Relaxed point defects in MgB12C2 (Imma)

Each is one defect in a periodic cell, named by the atoms that it adds and removes. Nearby atoms may have rearranged, and its site needn't be the most stable one. Unless it was free, the lattice is the bulk crystal's, which may come from another functional.

One B vacancy (B95C16Mg8, charge +1), loosely relaxed in r2SCAN:
119
Lattice="-5.603 0 -7.9157 -5.603 0 7.9157 0 9.8023 0" pbc="T T T"
B -5.606 6.506 -7.767
B -5.606 8.12 -7.806
B -4.703 5.519 -6.643
B -5.604 3.972 -6.478
B -7.433 9.179 -5.258
B -3.772 9.18 -5.257
B -7.497 5.527 -5.227
B -3.71 5.529 -5.226
Mg -5.6 7.345 -5.041
C -5.603 3.278 -4.895
C -5.605 1.746 -4.692
B -6.904 0.885 -4.369
B -4.304 0.885 -4.368
B -6.953 4.078 -4.361
B -4.255 4.079 -4.361
B -8.405 1.645 -3.81
B -2.805 1.645 -3.81
B -8.404 3.267 -3.788
B -2.805 3.267 -3.789
B -6.928 8.971 -3.553
B -4.281 8.973 -3.554
B -6.946 5.741 -3.544
B -4.262 5.741 -3.543
C -5.604 6.492 -2.932
C -5.605 8.214 -2.929
B -9.288 0.619 -2.703
B -7.49 0.629 -2.69
B -3.72 0.628 -2.689
B -1.919 0.621 -2.704
B -7.503 4.279 -2.683
B -3.707 4.28 -2.681
Mg -5.609 2.526 -2.607
B -8.407 5.823 -2.52
B -2.8 5.823 -2.519
B -8.391 8.878 -2.536
B -2.817 8.88 -2.534
B -5.604 5.828 -1.43
B -5.604 8.881 -1.434
B -6.513 0.625 -1.265
B -4.694 0.624 -1.267
B -10.3 4.263 -1.268
B -6.517 4.288 -1.256
B -4.69 4.289 -1.257
B -0.907 4.261 -1.266
Mg -8.437 2.483 -1.108
Mg -2.772 2.485 -1.109
C -8.405 6.489 -1.022
C -2.803 6.489 -1.02
C -8.396 8.209 -1.031
C -2.813 8.209 -1.031
B -9.748 5.722 -0.413
B -7.064 5.741 -0.405
B -4.145 5.741 -0.405
B -1.461 5.721 -0.412
B -9.74 8.929 -0.407
B -1.468 8.934 -0.406
B -7.063 8.965 -0.413
B -4.147 8.965 -0.412
B -5.604 1.64 -0.157
B -5.604 3.269 -0.157
B -5.605 6.542 0.172
B -5.605 8.167 0.174
B -9.77 0.84 0.383
B -7.081 0.827 0.408
B -4.129 0.827 0.409
B -1.441 0.841 0.375
B -9.748 4.058 0.417
B -7.065 4.066 0.419
B -4.143 4.066 0.419
B -1.461 4.057 0.417
C -8.466 1.604 1.008
C -2.745 1.602 1.006
C -8.415 3.309 1.025
C -2.795 3.307 1.025
Mg -8.414 7.336 1.092
Mg -2.796 7.336 1.093
B -10.313 9.056 1.23
B -0.891 9.059 1.233
B -6.513 5.528 1.275
B -4.698 5.529 1.274
B -0.905 5.518 1.275
B -6.518 9.18 1.276
B -4.693 9.179 1.274
B -5.605 0.926 1.442
B -5.604 3.983 1.442
B -8.444 0.932 2.503
B -2.763 0.932 2.502
B -8.408 3.984 2.525
B -2.8 3.983 2.525
B -7.502 5.53 2.688
B -3.705 5.53 2.689
B -7.535 9.19 2.67
B -3.671 9.188 2.67
Mg -5.601 7.329 2.847
C -5.603 1.59 2.938
C -5.604 3.316 2.94
B -6.957 0.838 3.536
B -4.252 0.837 3.536
B -6.949 4.069 3.547
B -4.259 4.068 3.548
B -8.41 6.544 3.789
B -2.797 6.543 3.789
B -8.427 8.173 3.785
B -2.78 8.172 3.782
B -6.948 5.737 4.367
B -4.26 5.736 4.367
B -6.959 8.97 4.356
B -4.247 8.969 4.354
C -5.604 8.202 4.945
Mg -5.607 2.476 5.045
C -5.604 6.48 4.973
B -7.5 4.274 5.228
B -3.71 4.274 5.23
B -5.605 8.871 6.443
B -5.605 5.804 6.475
B -6.481 0.62 6.596
B -4.727 0.621 6.598
B -5.603 1.623 7.669
B -5.603 3.238 7.763

One C vacancy (B96C15Mg8, charge -4), loosely relaxed in r2SCAN:
119
Lattice="-5.603 0 -7.9157 -5.603 0 7.9157 0 9.8023 0" pbc="T T T"
B -5.611 6.546 -7.745
B -5.611 8.168 -7.742
B -5.611 0.941 -6.555
B -4.711 5.541 -6.631
B -4.714 9.183 -6.641
B -5.61 4.008 -6.477
B -5.326 1.814 -5.205
B -3.723 5.544 -5.22
B -7.503 9.167 -5.206
B -3.738 9.161 -5.217
C -5.606 3.411 -4.964
Mg -5.71 7.506 -5.003
B -6.951 4.103 -4.361
B -4.27 4.099 -4.354
B -4.265 0.849 -4.33
B -8.356 1.602 -3.798
B -2.78 1.632 -3.756
B -8.407 3.24 -3.787
B -2.811 3.26 -3.776
B -6.961 5.734 -3.538
B -4.261 5.739 -3.528
B -6.981 8.959 -3.51
B -4.265 8.953 -3.501
Mg -5.94 2.147 -3.083
C -5.612 6.474 -2.922
C -5.621 8.199 -2.896
B -7.532 0.59 -2.665
B -3.726 0.618 -2.672
B -7.512 4.269 -2.682
B -3.72 4.264 -2.673
B -1.895 4.267 -2.678
B -8.418 5.805 -2.51
B -2.816 5.822 -2.517
B -8.403 8.858 -2.518
B -2.805 8.86 -2.518
B -5.613 5.804 -1.421
B -5.617 8.867 -1.411
B -4.72 0.608 -1.268
B -0.916 0.611 -1.294
B -10.309 4.269 -1.262
B -6.516 4.254 -1.266
B -4.704 4.265 -1.269
B -0.915 4.273 -1.27
B -6.552 0.6 -1.246
Mg -8.408 2.346 -1.125
Mg -2.819 2.41 -1.141
C -8.416 6.471 -1.003
C -2.818 6.485 -1.007
C -8.417 8.197 -1
C -2.816 8.208 -1.006
B -9.764 5.726 -0.399
B -7.071 5.721 -0.397
B -4.162 5.729 -0.398
B -1.47 5.748 -0.396
B -7.074 8.945 -0.388
B -9.762 8.957 -0.415
B -4.165 8.955 -0.394
B -1.461 8.955 -0.401
B -5.617 1.62 -0.163
B -5.611 3.247 -0.162
B -5.619 6.528 0.179
B -5.623 8.152 0.185
B -9.766 0.828 0.386
B -7.065 0.824 0.433
B -4.163 0.827 0.413
B -1.467 0.835 0.392
B -9.768 4.047 0.415
B -7.069 4.054 0.415
B -4.158 4.057 0.415
B -1.466 4.067 0.419
C -8.417 1.574 1.021
C -2.817 1.57 1.006
C -8.416 3.307 1.024
C -2.815 3.31 1.023
Mg -8.503 7.375 1.143
Mg -2.771 7.423 1.133
B -6.521 5.513 1.284
B -4.713 5.521 1.281
B -0.934 5.549 1.271
B -6.523 9.165 1.295
B -4.707 9.167 1.283
B -0.935 9.194 1.282
B -5.618 0.908 1.441
B -5.615 3.971 1.436
B -8.448 0.927 2.539
B -2.784 0.874 2.541
B -8.417 3.972 2.541
B -2.806 3.976 2.532
B -7.504 5.534 2.693
B -3.722 5.52 2.699
B -1.918 5.534 2.694
B -7.495 9.154 2.706
B -3.705 9.161 2.688
C -5.612 1.573 2.935
C -5.612 3.309 2.944
Mg -5.594 7.397 2.884
B -6.969 0.825 3.536
B -4.236 0.828 3.54
B -6.962 4.057 3.554
B -4.266 4.056 3.558
B -8.416 6.54 3.806
B -2.822 6.529 3.811
B -2.804 8.145 3.812
B -8.426 8.157 3.811
B -6.962 5.738 4.382
B -4.272 5.725 4.381
B -6.972 8.936 4.395
B -4.263 8.95 4.374
Mg -5.556 2.369 5.048
C -5.613 6.479 4.988
C -5.615 8.2 4.991
B -7.485 0.626 5.234
B -3.711 0.623 5.226
B -3.716 4.263 5.238
B -5.625 5.819 6.495
B -5.62 8.867 6.486
B -4.697 0.603 6.624
B -5.618 1.631 7.681
B -5.624 3.258 7.744

One C vacancy (B96C15Mg8, charge -3, atomic moments summing to 0.5 μB), loosely relaxed in r2SCAN:
119
Lattice="-5.603 0 -7.9157 -5.603 0 7.9157 0 9.8023 0" pbc="T T T"
B -5.615 6.547 -7.75
B -5.616 8.17 -7.749
B -5.617 0.932 -6.552
B -4.709 5.544 -6.638
B -4.717 9.18 -6.648
B -5.617 4.013 -6.474
B -5.364 1.8 -5.184
B -3.712 5.54 -5.222
B -7.508 9.163 -5.207
B -3.736 9.168 -5.214
C -5.6 3.406 -4.967
Mg -5.747 7.497 -4.999
B -6.951 4.102 -4.363
B -4.272 0.835 -4.313
B -4.272 4.103 -4.348
B -8.353 1.603 -3.8
B -2.792 1.629 -3.759
B -8.406 3.24 -3.789
B -2.816 3.26 -3.776
B -6.96 5.734 -3.539
B -4.261 5.74 -3.536
B -6.983 8.956 -3.51
B -4.274 8.951 -3.516
Mg -5.94 2.166 -3.063
C -5.608 6.474 -2.924
C -5.621 8.195 -2.898
B -7.529 0.591 -2.669
B -3.717 0.612 -2.663
B -7.512 4.268 -2.683
B -3.718 4.272 -2.675
B -1.901 4.268 -2.679
B -8.418 5.807 -2.511
B -2.81 5.818 -2.516
B -8.404 8.857 -2.518
B -2.812 8.868 -2.514
B -5.612 5.802 -1.425
B -5.618 8.868 -1.415
B -4.721 0.609 -1.26
B -0.915 0.613 -1.288
B -6.515 4.253 -1.269
B -4.704 4.261 -1.268
B -0.915 4.272 -1.266
B -6.551 0.6 -1.249
Mg -8.401 2.347 -1.131
Mg -2.851 2.418 -1.113
C -8.415 6.473 -1.007
C -2.813 6.484 -1.01
C -8.419 8.195 -1.002
C -2.815 8.209 -1.006
B -9.762 5.73 -0.402
B -7.07 5.72 -0.402
B -4.158 5.728 -0.399
B -1.469 5.739 -0.401
B -7.076 8.947 -0.392
B -9.76 8.956 -0.414
B -4.164 8.96 -0.393
B -1.465 8.965 -0.401
B -5.623 1.619 -0.16
B -5.614 3.247 -0.161
B -5.616 6.528 0.176
B -5.62 8.152 0.183
B -9.766 0.824 0.389
B -7.068 0.82 0.435
B -4.163 0.826 0.418
B -1.471 0.835 0.392
B -9.766 4.06 0.417
B -7.072 4.055 0.414
B -4.157 4.059 0.417
B -1.467 4.066 0.419
C -8.421 1.574 1.026
C -2.816 1.573 1.008
C -8.419 3.309 1.024
C -2.814 3.309 1.026
Mg -8.469 7.37 1.118
Mg -2.781 7.418 1.137
B -6.52 5.518 1.28
B -4.711 5.522 1.28
B -0.928 5.548 1.273
B -6.524 9.16 1.29
B -4.709 9.166 1.285
B -0.933 9.194 1.289
B -5.62 0.906 1.445
B -5.615 3.973 1.438
B -8.441 0.919 2.541
B -2.786 0.874 2.539
B -8.418 3.978 2.537
B -2.807 3.976 2.531
B -7.502 5.525 2.693
B -3.721 5.521 2.698
B -1.917 5.535 2.694
B -7.508 9.16 2.702
B -3.708 9.162 2.687
C -5.616 1.573 2.938
C -5.61 3.307 2.944
Mg -5.559 7.393 2.883
B -4.237 0.829 3.54
B -6.963 0.824 3.551
B -6.958 4.054 3.558
B -4.265 4.06 3.556
B -8.407 6.538 3.802
B -2.822 6.529 3.81
B -2.807 8.144 3.812
B -8.422 8.158 3.806
B -6.955 5.731 4.374
B -4.271 5.727 4.38
B -6.966 8.943 4.384
B -4.263 8.954 4.373
Mg -5.518 2.375 5.041
C -5.617 6.48 4.986
C -5.616 8.204 4.989
B -7.493 0.614 5.234
B -3.708 0.625 5.224
B -3.715 4.264 5.237
B -5.618 5.817 6.49
B -5.615 8.874 6.482
B -4.7 0.607 6.622
B -4.708 4.27 6.652
B -5.615 1.63 7.693
B -5.617 3.26 7.749

C in place of one Mg atom (B96C17Mg7, charge -3, atomic moments summing to 0.6 μB), loosely relaxed in r2SCAN:
120
Lattice="-5.603 0 -7.9157 -5.603 0 7.9157 0 9.8023 0" pbc="T T T"
B -5.602 6.598 -7.775
B -5.602 8.219 -7.718
B -5.602 1.089 -6.57
B -5.602 4.139 -6.557
B -6.505 9.236 -6.605
B -4.702 9.235 -6.607
C -5.6 2.095 -5.407
B -7.513 9.157 -5.197
B -3.691 9.155 -5.195
C -5.601 3.539 -5.128
Mg -5.597 7.424 -5.026
B -6.928 4.11 -4.386
B -4.276 4.109 -4.386
C -5.603 1.299 -4.26
B -6.959 0.71 -4.155
B -4.247 0.711 -4.154
B -8.371 3.257 -3.784
B -2.834 3.257 -3.785
B -8.407 1.618 -3.736
B -2.798 1.618 -3.736
B -6.949 5.741 -3.55
B -4.256 5.741 -3.55
B -6.991 8.908 -3.474
B -4.214 8.908 -3.473
C -5.603 6.485 -2.924
C -5.603 8.186 -2.892
B -9.298 4.281 -2.692
B -7.478 4.282 -2.691
B -3.729 4.282 -2.69
B -1.908 4.281 -2.694
B -7.576 0.568 -2.586
B -3.631 0.567 -2.585
B -8.4 5.818 -2.527
B -2.805 5.818 -2.527
B -8.446 8.853 -2.482
B -2.76 8.853 -2.481
B -5.603 5.809 -1.428
B -5.602 8.882 -1.401
B -10.299 0.633 -1.278
B -0.904 0.633 -1.277
B -6.505 4.276 -1.275
B -4.699 4.277 -1.277
B -6.516 0.607 -1.242
B -4.688 0.606 -1.244
Mg -8.186 2.439 -1.15
Mg -3.012 2.438 -1.15
C -8.398 6.494 -1.021
C -2.806 6.494 -1.021
C -8.414 8.208 -0.981
C -2.791 8.207 -0.982
B -7.057 5.733 -0.403
B -4.148 5.733 -0.403
B -9.745 5.771 -0.432
B -1.46 5.772 -0.432
B -9.75 8.991 -0.375
B -7.061 8.965 -0.372
B -4.144 8.965 -0.372
B -1.456 8.991 -0.375
B -5.602 1.628 -0.156
B -5.602 3.26 -0.169
B -5.603 6.539 0.178
B -5.603 8.16 0.2
B -7.057 0.821 0.444
B -4.148 0.821 0.444
B -9.741 0.868 0.397
B -1.463 0.869 0.397
B -9.747 4.107 0.381
B -7.056 4.078 0.412
B -4.148 4.078 0.412
B -1.458 4.108 0.381
C -8.408 1.596 1.039
C -2.798 1.596 1.039
C -8.412 3.337 1.012
C -2.794 3.336 1.012
Mg -8.415 7.374 1.108
Mg -2.795 7.373 1.108
B -10.281 5.604 1.234
B -0.926 5.603 1.235
B -6.504 5.533 1.28
B -4.702 5.534 1.278
B -6.503 9.166 1.31
B -4.703 9.165 1.308
B -5.602 3.98 1.435
B -5.603 0.911 1.459
B -8.414 3.997 2.52
B -2.79 3.997 2.52
B -8.444 0.91 2.571
B -2.761 0.911 2.572
B -7.488 5.532 2.691
B -3.715 5.533 2.692
B -9.295 5.556 2.678
B -1.908 5.556 2.676
B -7.502 9.158 2.71
B -3.701 9.157 2.71
C -5.602 3.314 2.946
Mg -5.601 7.361 2.884
C -5.602 1.579 2.959
B -6.954 0.833 3.576
B -4.251 0.833 3.577
B -6.958 4.061 3.551
B -4.247 4.06 3.551
B -8.387 6.534 3.798
B -2.818 6.534 3.798
B -8.379 8.141 3.827
B -2.826 8.141 3.826
B -6.945 5.734 4.366
B -4.26 5.733 4.365
B -6.932 8.945 4.384
B -4.273 8.945 4.383
C -5.603 6.49 4.971
C -5.602 8.204 4.999
Mg -5.606 2.438 5.082
B -7.47 0.601 5.251
B -3.736 0.6 5.252
B -5.603 5.853 6.469
B -5.603 8.896 6.502
B -6.512 4.31 6.626
B -4.691 4.31 6.624
B -5.601 1.68 7.658
B -5.602 3.312 7.714
